Relaxed structures: PbI2 on PtSeS

In the stack, the two sheets are strained by up to about 3% to share a cell.

The stack (I14Pb7Pt12S12Se12), relaxed in r2SCAN+rVV10:
57
Lattice="12.2867 0 0 -6.1433 10.6406 0 0 0 23.8773" pbc="T T F"
Se 10.232 0.001 6.945
Se 1.034 1.779 6.953
Se 7.159 1.775 6.969
Se 4.097 3.549 6.976
Se -2.046 3.559 6.961
Se 1.029 5.328 6.971
Se 7.17 5.317 6.973
Se -2.045 7.09 6.973
Se 4.09 7.086 6.965
Se -5.113 8.856 6.955
Se 1.012 8.868 6.967
Se -2.043 10.636 6.97
Pt 9.217 1.776 8.342
Pt 0.004 3.548 8.349
Pt 3.068 8.87 8.343
Pt -6.143 10.639 8.328
Pt 6.143 0.001 8.367
Pt 3.073 1.771 8.358
Pt 6.144 3.547 8.367
Pt -3.071 5.321 8.368
Pt 3.071 5.32 8.37
Pt 0 7.094 8.366
Pt 6.14 7.093 8.353
Pt -3.072 8.864 8.357
S 8.203 0.009 9.599
S -1.018 1.767 9.58
S 5.118 1.774 9.621
S 2.046 3.536 9.612
S 8.198 3.541 9.613
S -1.017 5.313 9.616
S 5.119 5.324 9.621
S 2.05 7.104 9.614
S 8.181 7.096 9.614
S -1.027 8.868 9.621
S 5.113 8.877 9.584
S -4.107 10.634 9.595
I 6.447 3.715 13.141
I 2.066 5.24 13.143
I -2.319 6.759 13.138
I 2.958 0.689 13.157
I 10.828 2.21 13.177
I 5.59 8.26 13.172
I 1.175 9.785 13.153
Pb 0.314 0.17 14.999
Pb 8.206 1.694 14.993
Pb 3.823 3.21 14.987
Pb -0.569 4.734 14.991
Pb 7.33 6.25 14.989
Pb 2.939 7.765 14.992
Pb -1.442 9.289 14.989
I 5.575 1.183 16.838
I 1.186 2.701 16.837
I 9.089 4.22 16.838
I 4.699 5.746 16.838
I 0.311 7.265 16.838
I -4.082 8.785 16.837
I 3.821 10.305 16.836
